Relaxed crystal structures

KNiAsO4 (R-3), relaxed in r2SCAN+rVV10:
{"group": "R-3", "cell": {"a": 4.958, "c": 28.505}, "sites": [["K", "6c", 0, 0, 0.2889], ["Ni", "6c", 0, 0, 0.1654], ["As", "6c", 0, 0, 0.5607], ["O", "6c", 0, 0, 0.6193], ["O", "18f", 0.3283, 0.992, 0.2085]]}

Al3AsO6 (R-3), relaxed in r2SCAN+rVV10:
{"group": "R-3", "cell": {"a": 4.748, "c": 32.035}, "sites": [["Al", "6c", 0, 0, 0.3249], ["Al", "6c", 0, 0, 0.0633], ["Al", "6c", 0, 0, 0.4059], ["As", "6c", 0, 0, 0.2069], ["O", "18f", 0.6437, 0.6717, 0.0338], ["O", "18f", 0.676, 1.0039, 0.1]]}

Al3AsO6 (P-3), relaxed in r2SCAN+rVV10:
{"group": "P-3", "cell": {"a": 4.748, "c": 10.638}, "sites": [["Al", "2d", "1/3", "2/3", 0.9747], ["Al", "2c", 0, 0, 0.1905], ["Al", "2d", "1/3", "2/3", 0.2186], ["As", "2d", "1/3", "2/3", 0.6196], ["O", "6g", 0.6436, 0.6717, 0.1017], ["O", "6g", 0.6767, 0.0044, 0.301]]}

Al3AsO6 (R3), relaxed in r2SCAN+rVV10:
{"group": "R3", "cell": {"a": 4.734, "c": 32.26}, "sites": [["Al", "3a", 0, 0, 0.3333], ["Al", "3a", 0, 0, 0.6666], ["Al", "3a", 0, 0, 0.0628], ["Al", "3a", 0, 0, 0.9371], ["Al", "3a", 0, 0, 0.4087], ["Al", "3a", 0, 0, 0.258], ["As", "3a", 0, 0, 0.7934], ["As", "3a", 0, 0, 0.5399], ["O", "9b", 0.6459, 0.6638, 0.0344], ["O", "9b", 0.3361, 0.3541, 0.9655], ["O", "9b", 0.6789, 0.0037, 0.1007], ["O", "9b", 0.9967, 0.3219, 0.8991]]}
